Relaxed surfaces of Zr2CS (R-3m)

Miller indices refer to the conventional cell with roughly a = 3.4 Å, c = 17.3 Å. A slab's termination, or an adsorbate's site, needn't be the most stable one. Unless it was free, the lattice is the bulk crystal's, which may come from another functional.

A (10-14) slab (6 C, 6 S and 12 Zr atoms), relaxed in r2SCAN:
24
Lattice="3.4523 0 0 0 7.2564 0 0 0 27.8419" pbc="T T F"
S 1.726 1.917 7.46
Zr 0 4.068 7.737
C 1.726 5.528 7.721
Zr 0 7.13 7.922
Zr 1.726 5.71 10.082
C 0 0.029 10.174
S 0 3.638 10.199
Zr 1.726 1.565 10.285
Zr 0 0.108 12.467
C 1.726 1.657 12.648
S 1.726 5.287 12.698
Zr 0 3.202 12.863
Zr 1.726 1.725 14.979
S 0 6.897 15.144
C 0 3.27 15.194
Zr 1.726 4.819 15.375
S 1.726 1.289 17.643
Zr 0 3.363 17.557
C 1.726 4.899 17.667
Zr 0 6.474 17.76
Zr 1.726 5.054 19.92
Zr 1.726 0.859 20.105
C 0 6.655 20.121
S 0 3.011 20.382

A (0001) slab (6 C, 6 S and 12 Zr atoms), relaxed in r2SCAN:
24
Lattice="3.4523 0 0 0 5.9796 0 0 0 33.1899" pbc="T T F"
S 0 0.094 7.609
Zr 0 1.926 9.343
Zr 1.726 5.054 9.255
C 1.726 0.986 10.544
C 0 4.005 10.538
Zr 1.726 3.016 11.723
Zr 0 5.963 11.769
S 0 2.002 13.562
S 1.726 4.972 13.563
Zr 1.726 0.998 15.394
Zr 0 3.986 15.4
C 0 0 16.595
C 1.726 2.99 16.595
Zr 0 1.994 17.789
Zr 1.726 4.981 17.796
S 1.726 1.007 19.626
S 0 3.977 19.628
Zr 0 0.017 21.421
Zr 1.726 2.964 21.467
C 1.726 4.994 22.645
C 0 1.975 22.652
Zr 0 4.053 23.847
Zr 1.726 0.926 23.935
S 0 5.886 25.581

A (10-17) slab (14 C, 14 S and 28 Zr atoms), relaxed in r2SCAN:
56
Lattice="6.9046 0 0 -1.7262 9.2429 0 0 0 28.7291" pbc="T T F"
S 0.001 5.577 7.371
Zr 1.668 3.925 8.339
Zr 5.238 3.932 8.342
C 3.45 2.357 8.565
C 0.002 2.373 8.658
Zr 1.742 0.939 9.036
Zr 5.162 0.965 9.023
S 1.748 8.162 9.298
S 5.156 8.16 9.292
Zr -0.002 6.255 10.045
Zr 3.456 6.293 10.173
C 1.717 4.743 10.439
C 5.188 4.742 10.445
Zr 0.001 3.201 10.836
Zr 3.451 3.231 10.781
S 1.737 1.267 11.5
S 5.167 1.265 11.504
Zr 1.717 8.52 12.08
Zr 5.189 8.527 12.069
C -0.002 7.008 12.341
C 3.455 6.991 12.332
Zr 1.706 5.454 12.613
Zr 5.198 5.455 12.621
S 0 3.511 13.439
S 3.453 3.507 13.416
Zr 1.729 1.526 14.161
Zr 5.175 1.545 14.181
C 0 0.002 14.363
C 1.726 9.241 14.366
Zr 3.456 7.698 14.548
Zr -0.003 7.717 14.568
S 1.726 5.732 15.29
S 5.178 5.736 15.313
Zr 0.02 3.789 16.116
Zr 3.433 3.788 16.108
C 1.728 2.235 16.389
C 5.176 2.252 16.397
Zr 0.009 0.723 16.649
Zr 3.441 0.716 16.66
S -0.011 7.976 17.229
S 3.464 7.978 17.225
Zr 1.725 6.042 17.894
Zr 5.179 6.012 17.948
C 0.009 4.5 18.29
C 3.443 4.5 18.284
Zr 5.175 2.95 18.556
Zr 1.728 2.988 18.684
S -0.022 1.081 19.431
S 3.474 1.083 19.437
Zr -0.015 8.304 19.693
Zr 3.469 8.278 19.706
C 1.724 6.87 20.071
C 5.181 6.886 20.164
Zr 0.059 5.318 20.391
Zr 3.393 5.311 20.387
S 1.725 3.666 21.358

A (10-17) slab (7 C, 7 S and 14 Zr atoms), relaxed in r2SCAN with the first 10 atoms held:
28
Lattice="3.4523 0 0 -1.7262 9.2429 0 0 0 27.9977" pbc="T T F"
Zr 1.726 8.523 12.154
C 0 6.986 12.403
Zr 1.726 5.449 12.653
S 0 3.493 13.384
Zr 1.726 1.537 14.115
C 0 0 14.365
Zr 0 7.706 14.614
S 1.726 5.75 15.345
Zr 0 3.794 16.076
C 1.726 2.257 16.326
S 0 5.67 7.492
Zr 1.726 4.026 8.337
C 0 2.34 8.61
Zr 1.726 0.986 9
S 1.726 8.198 9.393
Zr 0 6.257 10.078
C 1.726 4.745 10.465
Zr 0 3.195 10.798
S 1.726 1.243 11.486
Zr 0 0.72 16.62
S 0 7.999 17.256
Zr 1.726 6.022 17.937
C 0 4.486 18.257
Zr 1.726 2.947 18.561
S 0 1.091 19.453
Zr 0 8.274 19.723
C 1.726 6.835 20.142
Zr 0 5.303 20.365

A (11-26) slab (7 C, 7 S and 14 Zr atoms), relaxed in r2SCAN:
28
Lattice="5.9796 0 0 1.9932 6.9773 0 0 0 25.1843" pbc="T T F"
Zr 6.206 4.283 7.679
S 1.046 1.926 7.902
C 1.998 5.213 8.299
Zr 3.807 6.326 8.738
Zr 2.975 3.324 9.092
S 3.986 0.961 9.526
C 4.981 4.476 9.566
Zr 6.961 5.504 10.29
Zr 5.958 2.515 10.415
S 1.01 0.077 11.075
C 2.006 3.559 11.108
Zr 4.029 4.621 11.679
Zr 3.004 1.666 11.975
C 4.983 2.707 12.592
S 5.98 6.195 12.592
Zr 6.962 3.747 13.209
Zr 5.937 0.793 13.505
C 1.981 1.854 14.077
S 2.977 5.336 14.109
Zr 4.008 2.899 14.769
Zr 4.998 6.887 14.894
C 4.985 0.938 15.618
S 5.98 4.453 15.658
Zr 1.011 2.089 16.092
Zr 2.172 6.065 16.447
C 1.988 0.201 16.885
S 2.94 3.488 17.282
Zr 3.76 1.13 17.505

A (11-29) slab (16 C, 16 S and 32 Zr atoms), relaxed in r2SCAN:
64
Lattice="5.9796 0 0 -1.9932 15.9474 0 0 0 25.5007" pbc="T T F"
C -1.711 15.805 7.8
S 1.065 3.601 7.991
S 0.076 11.462 7.975
Zr 0.115 5.99 8.194
Zr -0.886 13.889 8.169
Zr 1.872 0.951 8.463
Zr 0.98 8.957 8.595
C 1.954 6.952 8.887
C 0.909 14.87 8.931
S 4.008 2.39 9.365
Zr 2.919 4.849 9.376
S 3.039 10.307 9.381
Zr 1.919 12.733 9.425
Zr 2.926 15.73 9.462
Zr 3.904 7.772 9.633
C 4.979 5.755 10.128
C 3.96 13.719 10.112
Zr -0.025 3.719 10.56
Zr -1.014 11.665 10.62
S 0.951 1.178 10.779
S -0.028 9.166 10.835
Zr 0.963 6.661 11.003
Zr -0.017 14.588 11.044
C 1.991 4.603 11.434
C 0.991 12.562 11.48
Zr 3.009 2.583 11.931
S 4.011 0.087 12.036
Zr 2.012 10.558 11.954
S 3.005 8.045 12.069
Zr 4.02 5.539 12.192
Zr 3.012 13.505 12.221
C 4.983 3.488 12.722
C 3.986 11.465 12.779
Zr -0.022 1.448 13.28
Zr -1.03 9.414 13.309
S -0.015 6.908 13.432
Zr 0.977 4.395 13.546
S -1.021 14.866 13.464
Zr -0.02 12.37 13.569
C 1.999 2.391 14.02
C 0.999 10.35 14.066
Zr 3.007 0.365 14.456
Zr 2.027 8.292 14.498
S 3.018 5.787 14.666
S 2.039 13.775 14.722
Zr 4.004 3.288 14.881
Zr 3.015 11.234 14.941
C 5.009 1.234 15.389
C 3.99 9.198 15.373
Zr 5.065 7.181 15.868
Zr 4.05 15.17 16.039
Zr 1.071 2.22 16.075
S -0.049 4.645 16.12
Zr 0.071 10.104 16.125
S -1.018 12.563 16.136
C 2.081 0.082 16.569
C 1.035 8.001 16.614
Zr 2.01 5.996 16.906
Zr 1.118 14.002 17.038
Zr 3.876 1.064 17.332
Zr 2.874 8.963 17.306
S 2.914 3.491 17.526
S 1.925 11.352 17.51
C 2.708 15.095 17.701
